Relaxed surfaces of CsCo24Ge26 (P6/mmm)

Miller indices refer to the conventional cell with roughly a = 4.9 Å, c = 36.3 Å. A slab's termination, or an adsorbate's site, needn't be the most stable one. Unless it was free, the lattice is the bulk crystal's, which may come from another functional.

A (10-10) slab (72 Co, 3 Cs and 78 Ge atoms), relaxed in r2SCAN with the first 68 atoms held:
153
Lattice="4.9205 0 0 0 36.2308 0 0 0 29.1638" pbc="T T F"
Cs 2.46 0 12.451
Ge 2.46 4.642 12.451
Co 0 4.676 12.451
Co 0 8.518 12.451
Ge 2.46 8.528 12.451
Co 0 12.353 12.451
Ge 2.46 12.353 12.451
Co 0 16.193 12.451
Ge 2.46 16.191 12.451
Co 0 20.038 12.451
Ge 2.46 20.04 12.451
Co 0 23.878 12.451
Ge 2.46 23.878 12.451
Co 0 27.713 12.451
Ge 2.46 27.702 12.451
Co 0 31.555 12.451
Ge 2.46 31.588 12.451
Ge 0 2.724 13.872
Ge 0 6.593 13.872
Ge 0 10.435 13.872
Ge 0 14.277 13.872
Ge 0 18.115 13.872
Ge 0 21.954 13.872
Ge 0 25.796 13.872
Ge 0 29.638 13.872
Ge 0 33.506 13.872
Co 1.23 4.676 14.582
Co 3.69 4.676 14.582
Co 1.23 8.518 14.582
Co 3.69 8.518 14.582
Co 1.23 12.353 14.582
Co 3.69 12.353 14.582
Co 1.23 16.193 14.582
Co 3.69 16.193 14.582
Co 1.23 20.038 14.582
Co 3.69 20.038 14.582
Co 1.23 23.878 14.582
Co 3.69 23.878 14.582
Co 1.23 27.713 14.582
Co 3.69 27.713 14.582
Co 1.23 31.555 14.582
Co 3.69 31.555 14.582
Ge 2.46 2.724 15.292
Ge 2.46 6.593 15.292
Ge 2.46 10.435 15.292
Ge 2.46 14.277 15.292
Ge 2.46 18.115 15.292
Ge 2.46 21.954 15.292
Ge 2.46 25.796 15.292
Ge 2.46 29.638 15.292
Ge 2.46 33.506 15.292
Cs 0 0 16.713
Ge 0 4.642 16.713
Co 2.46 4.676 16.713
Ge 0 8.528 16.713
Co 2.46 8.518 16.713
Ge 0 12.353 16.713
Co 2.46 12.353 16.713
Ge 0 16.191 16.713
Co 2.46 16.193 16.713
Ge 0 20.04 16.713
Co 2.46 20.038 16.713
Ge 0 23.878 16.713
Co 2.46 23.878 16.713
Ge 0 27.702 16.713
Co 2.46 27.713 16.713
Ge 0 31.588 16.713
Co 2.46 31.555 16.713
Co 2.46 19.992 8.207
Co 2.46 23.939 8.207
Co 2.46 31.539 8.247
Ge 0 20.004 8.289
Ge 0 23.924 8.29
Ge 0 31.626 8.318
Cs 0 36.198 8.317
Ge 2.46 21.967 9.396
Ge 2.46 18.104 9.49
Ge 2.46 25.833 9.481
Ge 2.46 29.606 9.482
Ge 2.46 33.482 9.515
Ge 2.46 2.725 9.69
Ge 2.46 6.557 9.782
Ge 2.46 10.435 9.785
Ge 2.46 14.295 9.783
Co 1.253 20.078 10.347
Co 3.667 20.078 10.347
Co 1.251 23.861 10.349
Co 3.669 23.861 10.349
Co 1.289 4.632 10.435
Co 3.632 4.632 10.435
Co 1.291 8.501 10.421
Co 3.629 8.501 10.421
Co 1.284 12.365 10.419
Co 3.636 12.365 10.419
Co 1.297 16.237 10.416
Co 3.624 16.237 10.416
Co 1.307 27.708 10.412
Co 3.614 27.708 10.412
Co 1.247 31.55 10.375
Co 3.674 31.55 10.375
Ge 0 6.574 10.896
Ge 0 10.427 10.888
Ge 0 14.305 10.88
Ge 0 18.135 10.939
Ge 0 25.811 10.922
Ge 0 29.615 10.923
Ge 0 2.695 10.96
Ge 0 21.962 11.017
Ge 0 33.502 11.018
Ge 2.46 14.263 18.149
Ge 2.46 2.762 18.184
Ge 2.46 6.622 18.156
Ge 2.46 10.436 18.166
Ge 2.46 18.099 18.221
Ge 2.46 25.791 18.23
Ge 2.46 29.614 18.217
Ge 2.46 33.474 18.242
Ge 2.46 21.946 18.294
Co 1.167 20.005 18.747
Co 3.753 20.005 18.747
Co 1.163 23.887 18.741
Co 3.758 23.887 18.741
Co 1.166 31.509 18.721
Co 3.755 31.509 18.721
Co 1.213 4.731 18.802
Co 3.708 4.731 18.802
Co 1.208 8.539 18.825
Co 3.713 8.539 18.825
Co 1.21 12.353 18.825
Co 3.71 12.353 18.825
Co 1.211 16.153 18.822
Co 3.709 16.153 18.822
Co 1.201 27.702 18.802
Co 3.72 27.702 18.802
Ge 0 21.946 19.388
Ge 0 33.435 19.421
Ge 0 2.767 19.627
Ge 0 18.129 19.648
Ge 0 6.615 19.743
Ge 0 10.444 19.728
Ge 0 14.271 19.738
Ge 0 25.744 19.729
Ge 0 29.675 19.729
Ge 2.46 4.615 20.858
Co 0 4.652 20.941
Ge 2.46 8.517 20.892
Ge 2.46 12.362 20.893
Ge 2.46 16.229 20.879
Co 0 27.706 20.917
Ge 2.46 27.715 20.85
Co 0 8.536 20.99
Co 0 12.361 20.991
Co 0 16.247 20.956

A (10-11) slab (72 Co, 3 Cs and 78 Ge atoms), relaxed in r2SCAN with the first 53 atoms held:
153
Lattice="4.9205 0 0 2.4602 36.4805 0 0 0 28.9467" pbc="T T F"
Ge 4.92 29.103 12.293
Ge 4.92 5.884 12.422
Ge 2.46 19.405 12.582
Co 4.92 19.403 12.582
Ge 4.92 32.945 12.744
Co 1.23 3.897 12.903
Co 3.69 3.897 12.903
Ge 4.92 9.699 12.871
Ge 2.46 23.217 13.03
Co 4.92 23.217 13.03
Ge 4.92 13.515 13.32
Ge 2.46 1.876 13.381
Co 1.23 7.713 13.352
Co 3.69 7.713 13.352
Ge 2.46 27.015 13.477
Co 4.92 27.026 13.478
Ge 2.46 5.718 13.833
Co 1.23 11.521 13.8
Co 3.69 11.521 13.8
Ge 4.92 17.328 13.768
Co 4.92 30.841 13.927
Ge 2.46 30.874 13.931
Co 1.23 15.335 14.249
Co 3.69 15.335 14.249
Ge 4.92 21.14 14.216
Ge 2.46 9.534 14.282
Cs 2.46 35.485 14.473
Ge 2.46 13.349 14.73
Co 3.69 19.154 14.698
Co 6.151 19.154 14.698
Ge 4.92 24.956 14.665
Co 2.46 3.648 15.02
Ge 4.92 3.615 15.016
Co 3.69 22.968 15.147
Co 6.151 22.968 15.147
Ge 4.92 28.771 15.114
Ge 2.46 17.162 15.179
Co 2.46 7.464 15.468
Ge 4.92 7.474 15.47
Ge 2.46 20.974 15.627
Co 3.69 26.777 15.594
Co 6.151 26.777 15.594
Ge 4.92 32.613 15.566
Co 2.46 11.273 15.916
Ge 4.92 11.273 15.916
Co 3.69 30.592 16.043
Co 6.151 30.592 16.043
Ge 2.46 24.79 16.076
Ge 2.46 1.544 16.202
Co 2.46 15.086 16.365
Ge 4.92 15.084 16.365
Ge 2.46 28.605 16.525
Ge 2.46 5.386 16.654
Ge 2.46 6.425 8.222
Co 2.46 19.866 8.362
Ge 4.92 19.875 8.44
Ge 4.92 2.672 8.705
Ge 2.46 10.209 8.819
Co 2.46 23.736 8.783
Co 1.334 4.486 8.879
Co 3.587 4.486 8.879
Ge 4.92 23.722 8.877
Ge 2.46 33.465 8.857
Co 1.303 8.22 9.234
Co 3.618 8.22 9.234
Co 2.46 27.529 9.239
Ge 2.46 14.034 9.28
Ge 4.92 27.537 9.337
Ge 4.92 6.275 9.448
Ge 2.46 17.842 9.421
Co 1.293 12.046 9.687
Co 3.628 12.046 9.687
Co 2.46 31.432 9.727
Ge 2.46 21.683 9.795
Ge 4.92 31.281 9.77
Cs 4.92 36.425 9.767
Ge 4.92 10.072 9.913
Co 1.304 15.884 10.141
Co 3.617 15.884 10.141
Ge 4.92 13.91 10.347
Ge 2.46 25.482 10.268
Co 3.67 19.701 10.496
Co 6.171 19.701 10.496
Ge 2.46 29.279 10.731
Co 4.92 4.137 10.791
Ge 2.46 4.072 10.873
Ge 4.92 17.706 10.86
Co 3.67 23.478 10.934
Co 6.171 23.478 10.934
Co 4.92 7.982 11.219
Ge 2.46 7.962 11.295
Ge 4.92 21.499 11.375
Co 3.673 27.277 11.386
Co 6.168 27.277 11.386
Ge 2.46 33.129 11.39
Ge 2.46 11.787 11.745
Co 4.92 11.795 11.671
Ge 4.92 25.296 11.813
Co 3.67 31.064 11.845
Co 6.171 31.064 11.845
Ge 4.92 2.068 11.895
Co 4.92 15.58 12.118
Ge 2.46 15.617 12.201
Ge 4.92 18.873 16.746
Co 2.46 18.91 16.829
Co 1.21 3.425 17.102
Co 3.71 3.425 17.102
Ge 2.46 9.194 17.134
Ge 2.46 32.422 17.052
Ge 4.92 22.703 17.202
Co 2.46 22.695 17.276
Ge 4.92 1.361 17.556
Co 1.213 7.212 17.561
Co 3.708 7.212 17.561
Ge 2.46 12.99 17.571
Co 2.46 26.508 17.728
Ge 4.92 26.527 17.651
Co 1.21 11.012 18.012
Co 3.711 11.012 18.012
Ge 2.46 16.784 18.087
Ge 4.92 30.417 18.073
Ge 4.92 5.21 18.215
Co 2.46 30.352 18.156
Co 1.209 14.788 18.451
Co 3.711 14.788 18.451
Ge 2.46 20.58 18.599
Ge 4.92 9.008 18.679
Co 3.764 18.605 18.805
Co 6.077 18.605 18.805
Ge 2.46 24.418 19.034
Co 4.92 3.058 19.22
Ge 2.46 3.208 19.177
Ge 4.92 12.806 19.152
Cs 4.92 34.545 19.18
Co 3.753 22.444 19.259
Co 6.088 22.444 19.259
Ge 4.92 16.648 19.525
Ge 2.46 28.214 19.499
Ge 2.46 6.952 19.61
Co 4.92 6.961 19.708
Ge 4.92 20.455 19.666
Co 3.763 26.269 19.712
Co 6.078 26.269 19.712
Ge 4.92 1.024 20.089
Ge 2.46 10.767 20.07
Ge 4.92 24.28 20.128
Co 3.794 30.003 20.067
Co 6.047 30.003 20.067
Co 4.92 10.754 20.164
Ge 2.46 31.817 20.242
Ge 2.46 14.615 20.507
Co 4.92 14.624 20.585
Ge 4.92 28.065 20.725
